Relaxed crystal structures

Hf5NiSb2 (I4/mcm), relaxed in r2SCAN:
{"group": "I4/mcm", "cell": {"a": 10.868, "c": 5.49}, "sites": [["Hf", "4b", 0, 0.5, 0.25], ["Hf", "16k", 0.0728, 0.2062, 0], ["Sb", "8h", 0.1641, 0.6641, 0], ["Ni", "4a", 0, 0, 0.25]]}

Hf4NiAl2 (Cmmm), relaxed in r2SCAN:
{"group": "Cmmm", "cell": {"a": 5.266, "b": 8.918, "c": 5.376}, "sites": [["Hf", "4k", 0, 0, 0.2548], ["Hf", "4j", 0, 0.3362, 0.5], ["Ni", "2b", 0.5, 0, 0], ["Al", "4e", 0.25, 0.25, 0]]}

Hf8Ni2Al9 (P-6m2), relaxed in r2SCAN:
{"group": "P-6m2", "cell": {"a": 5.268, "c": 13.583}, "sites": [["Hf", "2g", 0, 0, 0.4025], ["Hf", "2g", 0, 0, 0.1878], ["Hf", "2h", "1/3", "2/3", 0.1119], ["Hf", "1d", "1/3", "2/3", 0.5], ["Hf", "1f", "2/3", "1/3", 0.5], ["Ni", "2i", "2/3", "1/3", 0.1495], ["Al", "3j", 0.8333, 0.1667, 0], ["Al", "6n", 0.5002, 0.4998, 0.3001]]}

Sc4Hf4Ni2Al9 (P-6m2), relaxed in r2SCAN:
{"group": "P-6m2", "cell": {"a": 5.311, "c": 13.607}, "sites": [["Hf", "2g", 0, 0, 0.4024], ["Sc", "2g", 0, 0, 0.1879], ["Sc", "2h", "1/3", "2/3", 0.1141], ["Hf", "1d", "1/3", "2/3", 0.5], ["Hf", "1f", "2/3", "1/3", 0.5], ["Ni", "2i", "2/3", "1/3", 0.1502], ["Al", "3j", 0.8319, 0.1681, 0], ["Al", "6n", 0.5007, 0.4993, 0.3037]]}

Sc4Hf4Ni2Al9 (P-6m2), no spin, relaxed in r2SCAN:
{"group": "P-6m2", "cell": {"a": 5.312, "c": 13.586}, "sites": [["Hf", "2g", 0, 0, 0.4039], ["Sc", "2g", 0, 0, 0.1884], ["Sc", "2h", "1/3", "2/3", 0.1146], ["Hf", "1d", "1/3", "2/3", 0.5], ["Hf", "1f", "2/3", "1/3", 0.5], ["Ni", "2i", "2/3", "1/3", 0.1503], ["Al", "3j", 0.832, 0.168, 0], ["Al", "6n", 0.5006, 0.4994, 0.3038]]}

Lu4Hf4Ni2Al9 (P-6m2), relaxed in r2SCAN:
{"group": "P-6m2", "cell": {"a": 5.369, "c": 13.817}, "sites": [["Hf", "2g", 0, 0, 0.4055], ["Lu", "2g", 0, 0, 0.1902], ["Lu", "2h", "1/3", "2/3", 0.1163], ["Hf", "1d", "1/3", "2/3", 0.5], ["Hf", "1f", "2/3", "1/3", 0.5], ["Ni", "2i", "2/3", "1/3", 0.1519], ["Al", "3j", 0.8314, 0.1686, 0], ["Al", "6n", 0.5011, 0.4989, 0.3085]]}

Hf6Nb2Ni2Al9 (P-6m2), relaxed in r2SCAN:
{"group": "P-6m2", "cell": {"a": 5.247, "c": 13.322}, "sites": [["Hf", "2g", 0, 0, 0.4053], ["Hf", "2g", 0, 0, 0.1901], ["Hf", "2h", "1/3", "2/3", 0.1135], ["Nb", "1d", "1/3", "2/3", 0.5], ["Nb", "1f", "2/3", "1/3", 0.5], ["Ni", "2i", "2/3", "1/3", 0.1523], ["Al", "3j", 0.8334, 0.1666, 0], ["Al", "6n", 0.5001, 0.4999, 0.3073]]}

Hf6Ta2Ni2Al9 (P-6m2), relaxed in r2SCAN:
{"group": "P-6m2", "cell": {"a": 5.231, "c": 13.329}, "sites": [["Hf", "2g", 0, 0, 0.4059], ["Hf", "2g", 0, 0, 0.1902], ["Hf", "2h", "1/3", "2/3", 0.1137], ["Ta", "1d", "1/3", "2/3", 0.5], ["Ta", "1f", "2/3", "1/3", 0.5], ["Ni", "2i", "2/3", "1/3", 0.1525], ["Al", "3j", 0.8334, 0.1666, 0], ["Al", "6n", 0.5001, 0.4999, 0.3076]]}
